Relaxed structures: C2/m NbSb2(20-1) on P63mc AlN(11-20)

3 cells of NbSb2(20-1) on 3 of AlN(11-20), with [1-12] along [1-101]; the film is strained by +3.0% and −3.0% in the plane and +0.2% along its normal. The learned potential PET-MAD placed the film on the substrate, for up to three pairs of terminations. DFT then relaxed up to 6 Å on each side of the interface, with the rest of the substrate held and the rest of the film rigid, and the same atoms of each slab alone.

The interface (72 Al, 72 N, 18 Nb and 36 Sb atoms), relaxed in r2SCAN+rVV10:
198
Lattice="4.9718 5.3721 0 -9.9436 5.3721 0 0 0 46.08" pbc="T T F"
N -4.349 4.478 6.979
N 0.623 4.478 6.979
N -6.837 6.269 6.978
N -1.865 6.269 6.978
N 3.107 6.269 6.978
N -4.349 9.85 6.979
Al -0.103 0.734 7.149
Al -7.559 4.64 7.146
Al -2.587 4.64 7.146
Al 2.385 4.64 7.146
Al -5.074 6.106 7.149
Al -0.103 6.106 7.149
Al -2.484 1.804 8.461
N 0.591 1.79 8.498
Al -4.971 3.568 8.46
N -1.895 3.582 8.497
Al 0.001 3.568 8.46
N 3.077 3.582 8.497
Al -7.456 7.176 8.461
N -4.381 7.162 8.498
Al -2.484 7.176 8.461
N 0.591 7.162 8.498
Al -4.971 8.94 8.46
N -1.895 8.954 8.497
Al -0.009 0.891 10.073
Al -7.466 4.482 10.072
N -4.394 4.468 10.053
Al -2.494 4.482 10.072
N 0.577 4.468 10.053
Al 2.478 4.482 10.072
N -6.881 6.277 10.054
Al -4.981 6.263 10.073
N -1.909 6.277 10.054
Al -0.009 6.263 10.073
N 3.063 6.277 10.054
N -4.394 9.84 10.053
Al -2.494 1.794 11.608
N 0.582 1.79 11.606
Al -4.98 3.579 11.608
N -1.904 3.582 11.606
Al -0.009 3.579 11.608
N 3.068 3.582 11.606
Al -7.466 7.166 11.608
N -4.39 7.162 11.606
Al -2.494 7.166 11.608
N 0.582 7.162 11.606
Al -4.98 8.951 11.608
N -1.904 8.954 11.606
Al -0.008 0.895 13.155
Al -7.466 4.477 13.155
N -4.392 4.477 13.155
Al -2.494 4.477 13.155
N 0.58 4.477 13.155
Al 2.478 4.477 13.155
N -6.878 6.267 13.155
Al -4.98 6.267 13.155
N -1.906 6.267 13.155
Al -0.008 6.267 13.155
N 3.066 6.267 13.155
N -4.392 9.849 13.155
Al -2.494 1.791 14.706
N 0.58 1.791 14.706
Al -4.98 3.581 14.706
N -1.906 3.581 14.706
Al -0.008 3.581 14.706
N 3.066 3.581 14.706
Al -7.466 7.163 14.706
N -4.392 7.163 14.706
Al -2.494 7.163 14.706
N 0.58 7.163 14.706
Al -4.98 8.954 14.706
N -1.906 8.954 14.706
Al -0.008 0.895 16.256
Al -7.466 4.477 16.256
N -4.392 4.477 16.256
Al -2.494 4.477 16.256
N 0.58 4.477 16.256
Al 2.478 4.477 16.256
N -6.878 6.267 16.256
Al -4.98 6.267 16.256
N -1.906 6.267 16.256
Al -0.008 6.267 16.256
N 3.066 6.267 16.256
N -4.392 9.849 16.256
Al -2.494 1.791 17.807
N 0.58 1.791 17.807
Al -4.98 3.581 17.807
N -1.906 3.581 17.807
Al -0.008 3.581 17.807
N 3.066 3.581 17.807
Al -7.466 7.163 17.807
N -4.392 7.163 17.807
Al -2.494 7.163 17.807
N 0.58 7.163 17.807
Al -4.98 8.954 17.807
N -1.906 8.954 17.807
N 0.568 4.489 19.349
Al 2.465 4.487 19.331
N -6.871 6.257 19.347
N -4.379 9.852 19.348
Al -0.007 0.896 19.362
Al -7.452 4.467 19.368
N -4.394 4.467 19.381
Al -2.497 4.474 19.376
Al -4.975 6.261 19.363
N -1.907 6.265 19.36
Al -0.011 6.281 19.377
N 3.062 6.276 19.358
N 3.064 3.579 20.832
Al -2.501 1.799 20.913
N 0.582 1.804 20.909
N -1.926 3.59 20.944
Al -0.03 3.591 20.891
Al -2.485 7.147 20.916
Al -7.461 7.163 20.883
N -4.384 7.159 20.916
Al -4.99 8.948 20.876
N -1.888 8.934 20.924
Al -4.961 3.586 20.967
N 0.573 7.158 20.956
N 0.56 4.495 22.426
Al 2.444 4.487 22.373
N -6.845 6.202 22.408
N 3.087 6.25 22.433
N -4.363 9.875 22.396
Al 0.016 0.888 22.472
Al -7.466 4.451 22.469
N -1.919 6.247 22.483
Al -4.98 6.273 22.477
Al -0.023 6.274 22.543
Al -2.464 4.434 22.586
N -4.372 4.492 22.557
N 3.056 3.519 23.738
Al -7.465 7.217 23.821
Al -5.127 9.035 23.831
Al 0.056 3.442 23.89
N 0.693 1.707 24.008
Al -2.449 1.773 23.962
Al -2.585 7.157 23.961
N 0.652 7.231 24.04
N -4.457 7.315 23.982
N -1.924 8.887 24.005
N -1.763 3.456 24.061
Al -5.005 3.668 24.147
Sb 3.983 5.556 25.997
Sb -5.531 7.013 25.951
Sb -2.308 5.654 26.102
Sb -2.479 9.379 26.11
Sb 1.065 4.084 26.161
Sb 0.699 7.379 26.275
Nb -8.43 6.664 26.643
Nb -1.625 2.981 26.821
Nb -4.804 4.61 27.013
Nb -3.591 7.292 28.048
Nb 3.023 3.625 28.073
Nb -0.302 5.467 28.153
Sb -4.319 10.029 28.566
Sb 2.396 6.345 28.656
Sb -1.017 8.142 28.723
Sb 0.388 2.755 28.995
Sb -6.198 6.346 28.97
Sb -2.878 4.555 29.075
Sb 2.949 3.496 31.038
Sb -0.365 5.287 31.038
Sb -3.68 7.077 31.038
Sb -2.272 1.716 31.354
Sb -5.586 3.507 31.354
Sb -8.901 5.298 31.354
Nb 0.343 2.604 31.978
Nb -2.972 4.394 31.978
Nb -6.287 6.185 31.978
Nb 1.668 5.109 33.156
Nb -1.646 6.9 33.156
Nb -4.961 8.69 33.156
Sb -0.693 0.628 33.784
Sb -4.007 2.419 33.784
Sb -7.322 4.21 33.784
Sb -0.94 4.219 34.098
Sb -4.254 6.01 34.098
Sb -7.569 7.801 34.098
Sb 1.598 4.962 36.094
Sb -1.716 6.753 36.094
Sb -5.031 8.544 36.094
Sb -0.31 1.378 36.466
Sb -3.624 3.169 36.466
Sb -6.939 4.96 36.466
Nb -1.009 4.068 36.997
Nb -4.323 5.858 36.997
Nb -7.638 7.649 36.997
Nb 3.603 4.728 38.143
Nb 0.289 6.519 38.143
Nb -3.026 8.309 38.143
Sb -2.049 2.096 38.919
Sb -5.364 3.887 38.919
Sb -8.678 5.678 38.919
Sb 1.018 3.877 39.18
Sb -2.297 5.668 39.18
Sb -5.611 7.459 39.18

The strained slab of C2/m NbSb2(20-1) alone (18 Nb and 36 Sb atoms), relaxed in r2SCAN+rVV10:
54
Lattice="4.9718 5.3721 0 -9.9436 5.3721 0 0 0 26.88" pbc="T T F"
Sb 1 3.921 6.872
Sb -2.315 5.712 6.872
Sb -5.63 7.503 6.872
Sb 4.068 5.711 6.998
Sb 0.753 7.501 6.998
Sb -2.561 9.292 6.998
Nb -1.594 3.053 7.816
Nb -4.909 4.844 7.816
Nb -8.223 6.634 7.816
Nb 3.014 3.702 8.971
Nb -0.3 5.493 8.971
Nb -3.615 7.283 8.971
Sb 2.332 6.41 9.478
Sb -0.982 8.2 9.478
Sb -4.297 9.991 9.478
Sb 0.409 2.807 9.892
Sb -2.905 4.598 9.892
Sb -6.22 6.389 9.892
Sb 2.938 3.538 11.911
Sb -0.377 5.329 11.911
Sb -3.691 7.12 11.911
Sb -2.283 1.758 12.227
Sb -5.598 3.549 12.227
Sb -8.912 5.34 12.227
Nb 0.331 2.646 12.852
Nb -2.983 4.437 12.852
Nb -6.298 6.227 12.852
Nb 1.657 5.151 14.03
Nb -1.658 6.942 14.03
Nb -4.972 8.732 14.03
Sb -0.704 0.67 14.658
Sb -4.019 2.461 14.658
Sb -7.333 4.252 14.658
Sb -0.951 4.261 14.971
Sb -4.266 6.052 14.971
Sb -7.58 7.843 14.971
Sb 1.587 5.004 16.967
Sb -1.728 6.795 16.967
Sb -5.042 8.586 16.967
Sb -0.321 1.421 17.34
Sb -3.635 3.211 17.34
Sb -6.95 5.002 17.34
Nb -1.02 4.11 17.871
Nb -4.335 5.901 17.871
Nb -7.649 7.691 17.871
Nb 3.592 4.77 19.017
Nb 0.277 6.561 19.017
Nb -3.037 8.351 19.017
Sb -2.061 2.138 19.793
Sb -5.375 3.929 19.793
Sb -8.69 5.72 19.793
Sb 1.007 3.919 20.053
Sb -2.308 5.71 20.053
Sb -5.622 7.501 20.053
